Relaxed surfaces of MgZr4N5 (I4/m)

Miller indices refer to the conventional cell with roughly a = 7.2 Å, c = 4.5 Å. A slab's termination, or an adsorbate's site, needn't be the most stable one. Unless it was free, the lattice is the bulk crystal's, which may come from another functional.

A (001) slab with O added as an adsorbate (4 Mg, 20 N, 1 O and 16 Zr atoms), relaxed in RPBE with the first 20 atoms held:
41
Lattice="7.2597 0 0 0 7.2597 0 0 0 21.8568" pbc="T T F"
N 0 0 6.206
N 2.913 1.433 6.239
N 5.827 2.913 6.239
N 1.433 4.347 6.239
N 4.347 5.827 6.239
Mg 3.63 3.63 6.3
Zr 5.077 0.761 6.371
Zr 0.761 2.183 6.371
Zr 6.499 5.077 6.371
Zr 2.183 6.499 6.371
Mg 0 0 8.523
N 5.113 0.701 8.47
N 0.701 2.147 8.47
N 6.559 5.113 8.47
N 2.147 6.559 8.47
Zr 2.898 1.49 8.588
Zr 5.77 2.898 8.588
N 3.63 3.63 8.566
Zr 1.49 4.362 8.588
Zr 4.362 5.77 8.588
Zr 5.049 0.753 10.795
N 2.907 1.444 10.832
Zr 0.774 2.132 10.792
Zr 6.52 5.113 10.788
Zr 2.166 6.545 10.809
N 0.005 7.255 10.805
N 5.78 2.92 10.922
Mg 3.603 3.569 10.911
N 1.47 4.334 10.928
N 4.34 5.788 10.909
Zr 5.799 2.854 13.027
Zr 1.448 4.378 13.032
Zr 4.377 5.803 13.025
Mg 7.245 0.004 13.088
N 5.072 0.716 13.085
N 0.673 2.226 13.086
N 6.534 5.046 13.097
N 2.203 6.475 13.08
N 3.636 3.678 13.165
Zr 2.85 1.43 13.627
O 2.835 1.411 15.415

A (001) slab with O added as an adsorbate (4 Mg, 20 N, 1 O and 16 Zr atoms), relaxed in RPBE with the first 20 atoms held:
41
Lattice="7.2597 0 0 0 7.2597 0 0 0 21.8568" pbc="T T F"
N 0 0 6.206
N 2.913 1.433 6.239
N 5.827 2.913 6.239
N 1.433 4.347 6.239
N 4.347 5.827 6.239
Mg 3.63 3.63 6.3
Zr 5.077 0.761 6.371
Zr 0.761 2.183 6.371
Zr 6.499 5.077 6.371
Zr 2.183 6.499 6.371
Mg 0 0 8.523
N 5.113 0.701 8.47
N 0.701 2.147 8.47
N 6.559 5.113 8.47
N 2.147 6.559 8.47
Zr 2.898 1.49 8.588
Zr 5.77 2.898 8.588
N 3.63 3.63 8.566
Zr 1.49 4.362 8.588
Zr 4.362 5.77 8.588
Zr 5.055 0.759 10.771
Zr 0.771 2.161 10.794
Mg 3.604 3.629 10.845
Zr 6.558 5.104 10.781
Zr 2.152 6.512 10.812
N 7.258 7.237 10.781
N 5.804 2.922 10.85
N 4.357 5.823 10.884
N 2.909 1.458 10.958
N 1.469 4.343 10.961
N 0.549 2.084 12.911
Zr 5.787 2.876 12.961
N 3.772 3.726 12.95
Zr 4.39 5.815 12.995
Mg 7.247 7.221 13.05
N 4.991 0.747 13.115
N 6.558 5.034 13.125
N 2.213 6.511 13.163
Zr 2.804 1.525 13.28
Zr 1.506 4.265 13.276
O 2.156 2.892 14.675

A (001) slab (4 Mg, 20 N and 16 Zr atoms), relaxed in RPBE with the first 20 atoms held:
40
Lattice="7.2597 0 0 0 7.2597 0 0 0 21.8568" pbc="T T F"
N 0 0 6.206
N 2.913 1.433 6.239
N 5.827 2.913 6.239
N 1.433 4.347 6.239
N 4.347 5.827 6.239
Mg 3.63 3.63 6.3
Zr 5.077 0.761 6.371
Zr 0.761 2.183 6.371
Zr 6.499 5.077 6.371
Zr 2.183 6.499 6.371
Mg 0 0 8.523
N 5.113 0.701 8.47
N 0.701 2.147 8.47
N 6.559 5.113 8.47
N 2.147 6.559 8.47
Zr 2.898 1.49 8.588
Zr 5.77 2.898 8.588
N 3.63 3.63 8.566
Zr 1.49 4.362 8.588
Zr 4.362 5.77 8.588
N 0 0 10.791
Zr 5.119 0.732 10.761
Zr 0.732 2.14 10.761
Mg 3.63 3.63 10.83
Zr 6.527 5.12 10.761
Zr 2.14 6.528 10.761
N 2.927 1.483 10.89
N 5.777 2.928 10.889
N 1.483 4.332 10.889
N 4.332 5.776 10.889
Zr 2.869 1.447 12.985
Zr 5.813 2.869 12.986
Zr 1.447 4.391 12.986
Zr 4.39 5.813 12.986
Mg 0 0 13.055
N 5.062 0.717 13.116
N 0.717 2.198 13.116
N 3.63 3.63 13.15
N 6.542 5.063 13.117
N 2.197 6.543 13.116
